Relaxed surfaces of TlHf4Nb4Ge8Sb4Te4 (Cmmm)

Miller indices refer to the conventional cell with roughly a = 5.2 Å, b = 39.9 Å, c = 5.3 Å. A slab's termination, or an adsorbate's site, needn't be the most stable one. Unless it was free, the lattice is the bulk crystal's, which may come from another functional.

A (150) slab (40 Ge, 20 Hf, 20 Nb, 20 Sb, 20 Te and 5 Tl atoms), relaxed in r2SCAN+rVV10 with the first 37 atoms held:
125
Lattice="5.2654 0 0 0 23.8348 0 0 0 38.7388" pbc="T T F"
Te 2.633 10.684 16.279
Sb 2.633 20.684 16.588
Hf 0 11.852 17.052
Ge 1.318 14.299 17.093
Ge 3.948 14.299 17.093
Nb 0 16.718 17.118
Nb 0 21.656 17.231
Ge 1.318 0.24 17.256
Ge 3.948 0.24 17.256
Hf 0 2.687 17.297
Sb 2.633 17.69 17.762
Te 2.633 3.855 18.07
Te 0 9.231 18.474
Sb 0 19.23 18.782
Hf 2.633 10.371 19.229
Ge 1.318 12.844 19.29
Ge 3.948 12.844 19.29
Nb 2.633 15.265 19.313
Tl 0 5.816 19.369
Nb 2.633 20.202 19.426
Ge 1.318 22.622 19.449
Ge 3.948 22.622 19.449
Hf 2.633 1.26 19.51
Sb 0 16.236 19.957
Te 0 2.401 20.265
Te 2.633 7.777 20.668
Sb 2.633 17.776 20.977
Hf 0 8.944 21.442
Ge 1.318 11.391 21.482
Ge 3.948 11.391 21.482
Nb 0 13.81 21.508
Nb 0 18.748 21.621
Ge 1.318 21.167 21.646
Ge 3.948 21.167 21.646
Hf 0 23.614 21.687
Sb 2.633 14.782 22.151
Te 2.633 0.947 22.46
Te 2.633 16.721 7.482
Hf 0 17.682 8.332
Ge 1.319 20.204 8.268
Ge 3.947 20.204 8.268
Nb 0 22.446 8.577
Sb 2.633 23.424 8.801
Te 0 15.05 9.685
Sb 0 1.23 9.983
Hf 2.633 16.204 10.381
Ge 1.318 4.457 10.516
Ge 3.948 4.457 10.516
Ge 1.305 18.726 10.487
Ge 3.96 18.726 10.487
Nb 2.633 21.075 10.616
Nb 2.633 2.058 10.722
Tl 0 11.562 10.761
Te 0 7.952 10.9
Hf 2.633 6.76 10.987
Sb 0 22.061 11.251
Te 2.633 13.585 11.862
Sb 2.633 23.542 12.204
Hf 0 14.773 12.639
Ge 1.327 17.224 12.673
Ge 3.938 17.224 12.673
Ge 1.319 3.134 12.819
Ge 3.947 3.134 12.819
Nb 0 19.609 12.767
Nb 0 0.695 12.873
Hf 0 5.564 12.873
Sb 2.633 20.587 13.4
Te 2.633 6.771 13.751
Te 0 12.153 14.066
Sb 0 22.122 14.417
Hf 2.633 13.284 14.828
Tl 0 8.781 14.879
Ge 1.315 15.76 14.884
Ge 3.951 15.76 14.884
Nb 2.633 18.165 14.93
Ge 1.323 1.694 15.038
Ge 3.942 1.694 15.038
Hf 2.633 4.157 15.134
Nb 2.633 23.103 15.059
Sb 0 19.136 15.587
Te 0 5.303 15.855
Te 0 6.328 22.884
Sb 0 16.33 23.152
Hf 2.633 7.474 23.605
Ge 1.323 9.938 23.701
Ge 3.942 9.938 23.701
Nb 2.633 12.363 23.68
Nb 2.633 17.301 23.809
Tl 0 2.851 23.86
Ge 1.315 19.706 23.855
Ge 3.951 19.706 23.855
Hf 2.633 22.182 23.911
Sb 0 13.344 24.322
Te 0 23.313 24.673
Te 2.633 4.86 24.987
Sb 2.633 14.879 25.339
Hf 0 6.067 25.866
Ge 1.319 8.497 25.919
Ge 3.947 8.497 25.919
Nb 0 10.937 25.866
Nb 0 15.857 25.971
Ge 1.327 18.242 26.066
Ge 3.938 18.242 26.066
Hf 0 20.693 26.099
Sb 2.633 11.924 26.535
Te 2.633 21.881 26.877
Sb 0 13.405 27.488
Te 0 3.679 27.839
Hf 2.633 4.871 27.752
Tl 0 0.069 27.978
Nb 2.633 9.573 28.017
Nb 2.633 14.391 28.122
Ge 1.318 7.174 28.222
Ge 3.948 7.174 28.222
Ge 1.305 16.74 28.251
Ge 3.96 16.74 28.251
Hf 2.633 19.262 28.358
Sb 0 10.401 28.756
Te 0 20.417 29.054
Sb 2.633 12.042 29.938
Nb 0 13.02 30.161
Hf 0 17.784 30.407
Ge 1.319 15.262 30.471
Ge 3.947 15.262 30.471
Te 2.633 18.745 31.257
